Relaxed structures: Lu2ZrO5

The outermost plane of Lu on both faces of a (001) film of Lu2ZrO5 was replaced by Sc, Y or La. The film has 16 atoms in its cell. They relaxed, at the in-plane lattice that an earlier step gave it.

A (001) film of Lu2ZrO5, about 11 Å thick (on the ordered crystal's own axes), relaxed in PBEsol:
16
Lattice="5.8148 0 0 -1.4058 3.7911 0 0 0 22.3485" pbc="T T F"
O 1.333 2.65 6.693
Lu 1.431 0.531 6.756
O 3.998 3.639 7.128
Zr 2.626 3.13 8.419
O 2.623 0.973 8.477
O 3.926 3.612 9.907
O 1.408 2.678 10.26
Lu 1.438 0.533 10.524
Lu 2.971 3.258 11.824
O 3.001 1.113 12.088
O 0.483 0.179 12.442
Zr 1.783 0.661 13.929
O 1.786 2.819 13.872
O 0.411 0.152 15.221
Lu 2.978 3.26 15.593
O 3.076 1.141 15.656

A (001) film of Lu2ZrO5, about 11 Å thick (on the ordered crystal's own axes), relaxed in r2SCAN:
16
Lattice="5.8148 0 0 -1.4058 3.7911 0 0 0 22.3485" pbc="T T F"
Lu 1.425 0.528 6.721
O 1.327 2.648 6.662
O 3.99 3.636 7.095
Zr 2.628 3.131 8.402
O 2.618 0.971 8.458
O 3.925 3.612 9.896
O 1.405 2.677 10.255
Lu 1.437 0.533 10.518
Lu 2.972 3.258 11.83
O 3.004 1.114 12.094
O 0.484 0.179 12.452
Zr 1.781 0.66 13.947
O 1.791 2.82 13.891
O 0.419 0.155 15.254
Lu 2.984 3.263 15.628
O 3.082 1.143 15.687

A (001) film of Lu2ZrO5, about 11 Å thick (on the ordered crystal's own axes), with Sc for the outermost Lu, relaxed in PBEsol:
16
Lattice="5.8148 0 0 -1.4058 3.7911 0 0 0 21.9624" pbc="T T F"
O 1.217 2.607 6.626
Sc 1.397 0.518 6.707
O 4.055 3.66 6.965
Zr 2.616 3.126 8.22
O 2.634 0.977 8.279
O 3.922 3.611 9.717
O 1.414 2.68 10.059
Lu 1.435 0.532 10.334
Lu 2.974 3.259 11.628
O 2.995 1.111 11.903
O 0.487 0.181 12.245
Zr 1.793 0.665 13.742
O 1.775 2.814 13.683
O 0.354 0.131 14.997
O 3.192 1.184 15.337
Sc 3.012 3.273 15.255

A (001) film of Lu2ZrO5, about 11 Å thick (on the ordered crystal's own axes), with Sc for the outermost Lu, relaxed in r2SCAN:
16
Lattice="5.8148 0 0 -1.4058 3.7911 0 0 0 21.9624" pbc="T T F"
O 1.21 2.605 6.595
Sc 1.389 0.515 6.672
O 4.043 3.655 6.929
Zr 2.618 3.127 8.202
O 2.628 0.974 8.261
O 3.921 3.61 9.706
O 1.41 2.679 10.054
Lu 1.434 0.532 10.329
Lu 2.975 3.259 11.633
O 2.999 1.112 11.908
O 0.488 0.181 12.257
O 1.781 2.817 13.701
Zr 1.791 0.664 13.76
O 0.366 0.136 15.033
Sc 3.02 3.276 15.29
O 3.199 1.186 15.367

A (001) film of Lu2ZrO5, about 11 Å thick (on the ordered crystal's own axes), with Y for the outermost Lu, relaxed in PBEsol:
16
Lattice="5.8148 0 0 -1.4058 3.7911 0 0 0 21.9624" pbc="T T F"
Y 1.32 0.489 6.565
O 1.253 2.621 6.557
O 3.844 3.582 6.837
Zr 2.57 3.109 8.236
O 2.59 0.96 8.319
O 3.933 3.614 9.677
O 1.39 2.672 10.092
Lu 1.432 0.531 10.35
Lu 2.977 3.26 11.612
O 3.019 1.119 11.87
O 0.477 0.177 12.285
O 1.819 2.831 13.644
Zr 1.839 0.682 13.727
O 0.565 0.21 15.125
O 3.156 1.17 15.406
Y 3.089 3.302 15.397

A (001) film of Lu2ZrO5, about 11 Å thick (on the ordered crystal's own axes), with Y for the outermost Lu, relaxed in r2SCAN:
16
Lattice="5.8148 0 0 -1.4058 3.7911 0 0 0 21.9624" pbc="T T F"
Y 1.322 0.49 6.518
O 1.257 2.622 6.519
O 3.843 3.581 6.81
Zr 2.576 3.111 8.219
O 2.589 0.96 8.299
O 3.931 3.614 9.67
O 1.389 2.671 10.085
Lu 1.431 0.531 10.342
Lu 2.978 3.26 11.621
O 3.02 1.12 11.877
O 0.478 0.177 12.293
Zr 1.833 0.68 13.744
O 1.82 2.831 13.664
O 0.566 0.21 15.152
O 3.152 1.169 15.443
Y 3.087 3.301 15.444

A (001) film of Lu2ZrO5, about 11 Å thick (on the ordered crystal's own axes), with La for the outermost Lu, relaxed in PBEsol:
16
Lattice="5.8148 0 0 -1.4058 3.7911 0 0 0 21.9624" pbc="T T F"
La 1.244 0.461 6.327
O 1.238 2.615 6.638
O 3.72 3.536 6.764
O 2.579 0.956 8.336
Zr 2.532 3.095 8.283
O 3.932 3.614 9.669
O 1.38 2.668 10.116
Lu 1.426 0.529 10.331
Lu 2.983 3.262 11.631
O 3.029 1.123 11.847
O 0.477 0.177 12.293
O 1.83 2.835 13.627
Zr 1.877 0.696 13.679
O 0.689 0.255 15.198
O 3.171 1.176 15.325
La 3.165 3.33 15.635
